Relaxed structures: R-3m KTbS2(10-14) on Fd-3m Ge(110)

2 cells of KTbS2(10-14) on 3 of Ge(110), with [1-210] along [1-10]; the film is strained by −0.9% and −1.8% in the plane and +0.8% along its normal. The learned potential PET-MAD placed the film on the substrate, for up to three pairs of terminations. DFT then relaxed up to 6 Å on each side of the interface, with the rest of the substrate held and the rest of the film rigid, and the same atoms of each slab alone.

The interface (66 Ge, 6 H, 14 K, 28 S and 14 Tb atoms), relaxed in r2SCAN+rVV10:
128
Lattice="4.0008 0 0 0 16.974 0 0 0 56" pbc="T T F"
H 2.002 5.136 6.948
H 2.002 10.793 6.948
H 2.002 16.451 6.948
H 0.011 1.942 6.952
H 0.011 7.6 6.952
H 0.011 13.258 6.952
Ge 0.004 2.852 8.193
Ge 2.004 4.229 8.193
Ge 0.004 8.509 8.193
Ge 2.004 9.887 8.193
Ge 0.004 14.168 8.193
Ge 2.004 15.545 8.193
Ge 2.004 0.001 10.165
Ge 0.004 1.418 10.164
Ge 2.004 5.659 10.165
Ge 0.004 7.076 10.164
Ge 2.004 11.317 10.165
Ge 0.004 12.734 10.164
Ge 0.002 2.829 12.167
Ge 2.003 4.246 12.167
Ge 0.002 8.487 12.167
Ge 2.003 9.904 12.167
Ge 0.002 14.145 12.167
Ge 2.003 15.562 12.167
Ge 2 0 14.168
Ge 0 1.415 14.168
Ge 2 5.658 14.168
Ge 0 7.072 14.168
Ge 2 11.316 14.168
Ge 0 12.73 14.168
Ge 0 2.829 16.168
Ge 2 4.244 16.168
Ge 0 8.487 16.168
Ge 2 9.902 16.168
Ge 0 14.145 16.168
Ge 2 15.559 16.168
Ge 2 0 18.169
Ge 0 1.415 18.169
Ge 2 5.658 18.169
Ge 0 7.072 18.169
Ge 2 11.316 18.169
Ge 0 12.73 18.169
Ge 0 2.829 20.169
Ge 2 4.244 20.169
Ge 0 8.487 20.169
Ge 2 9.902 20.169
Ge 0 14.145 20.169
Ge 2 15.559 20.169
Ge 2 0 22.169
Ge 0 1.415 22.169
Ge 2 5.658 22.169
Ge 0 7.072 22.169
Ge 2 11.316 22.169
Ge 0 12.73 22.169
Ge 3.982 8.5 24.149
Ge 0 2.812 24.209
Ge 1.996 4.234 24.174
Ge 1.991 9.913 24.184
Ge 0.004 14.133 24.177
Ge 1.999 15.549 24.155
Ge 1.912 5.696 26.117
Ge 3.941 7.116 26.138
Ge 2.001 0.003 26.186
Ge 2.059 11.275 26.247
Ge 0.058 12.7 26.156
Ge 3.97 1.423 26.275
Ge 2.211 15.145 27.732
Ge 3.657 3.085 28.112
Ge 2.088 9.661 28.122
Ge 1.704 4.577 28.276
Ge 0.033 8.206 28.318
Ge 0.219 13.89 28.354
S 3.27 2.067 30.328
S 2.583 10.692 30.29
K 0.881 16.516 30.689
Tb 0.654 12.443 31.006
Tb 1.226 3.891 31.076
K 1.304 7.938 31.145
S 2.691 14.247 31.411
S 3.245 5.652 31.454
S 1.077 3.626 33.841
S 0.847 12.148 33.763
K 2.993 1.266 34.012
Tb 3.06 5.525 34.11
K 2.934 9.788 34.058
Tb 2.873 14.058 34.084
S 1.028 7.425 34.295
S 0.899 15.921 34.281
S 2.964 5.535 36.86
S 2.964 14.022 36.86
K 0.963 3.152 37.049
Tb 0.963 7.395 37.048
K 0.963 11.639 37.049
Tb 0.963 15.882 37.048
S 2.963 0.77 37.24
S 2.963 9.257 37.24
S 0.964 7.388 39.826
S 0.964 15.875 39.826
Tb 2.963 0.761 40.015
K 2.964 5.005 40.015
Tb 2.963 9.248 40.015
K 2.964 13.492 40.015
S 0.962 2.623 40.207
S 0.962 11.11 40.207
S 2.964 0.754 42.793
S 2.964 9.241 42.793
Tb 0.963 2.614 42.981
K 0.963 6.858 42.981
Tb 0.963 11.101 42.981
K 0.963 15.345 42.981
S 2.963 4.476 43.173
S 2.963 12.963 43.173
S 0.964 2.6 45.759
S 0.964 11.087 45.759
Tb 2.963 4.437 45.949
Tb 2.963 12.924 45.949
K 2.966 0.256 45.95
S 0.962 6.342 46.031
K 2.966 8.743 45.95
S 0.962 14.829 46.031
S 2.966 4.538 48.703
Tb 0.962 6.448 48.678
S 2.966 13.025 48.703
Tb 0.962 14.935 48.678
K 0.968 2.116 49.082
S 2.965 8.178 49.075
K 0.968 10.603 49.082
S 2.965 16.665 49.075

The strained slab of R-3m KTbS2(10-14) alone (14 K, 28 S and 14 Tb atoms), relaxed in r2SCAN+rVV10:
56
Lattice="4.0008 0 0 0 16.974 0 0 0 32" pbc="T T F"
S 2.933 1.828 6.93
K 0.934 7.892 6.922
S 2.933 10.315 6.93
K 0.934 16.379 6.922
Tb 0.933 3.571 7.33
S 2.933 5.48 7.301
Tb 0.933 12.057 7.33
S 2.933 13.967 7.301
S 0.932 3.665 9.971
S 0.932 12.152 9.971
K 2.933 1.271 10.064
Tb 2.933 5.581 10.063
K 2.933 9.758 10.064
Tb 2.933 14.068 10.063
S 0.932 7.421 10.244
S 0.932 15.908 10.244
S 2.933 5.538 12.844
S 2.933 14.025 12.844
K 0.932 3.155 13.033
Tb 0.932 7.398 13.033
K 0.932 11.642 13.033
Tb 0.932 15.885 13.033
S 2.932 0.773 13.225
S 2.932 9.26 13.225
S 0.933 7.391 15.811
S 0.933 15.878 15.811
Tb 2.932 0.764 15.999
K 2.933 5.008 15.999
Tb 2.932 9.251 15.999
K 2.933 13.495 15.999
S 0.931 2.626 16.191
S 0.931 11.113 16.191
S 2.933 0.757 18.777
S 2.933 9.244 18.777
Tb 0.932 2.617 18.966
K 0.932 6.861 18.966
Tb 0.932 11.104 18.966
K 0.932 15.348 18.966
S 2.932 4.479 19.158
S 2.932 12.966 19.158
S 0.933 2.603 21.744
S 0.933 11.09 21.744
K 2.935 0.259 21.935
Tb 2.932 4.44 21.933
K 2.935 8.746 21.935
Tb 2.932 12.927 21.933
S 0.931 6.345 22.015
S 0.931 14.832 22.015
S 2.935 4.541 24.687
Tb 0.931 6.451 24.662
S 2.935 13.028 24.687
Tb 0.931 14.938 24.662
K 0.937 2.119 25.066
S 2.934 8.181 25.059
K 0.937 10.606 25.066
S 2.934 16.668 25.059
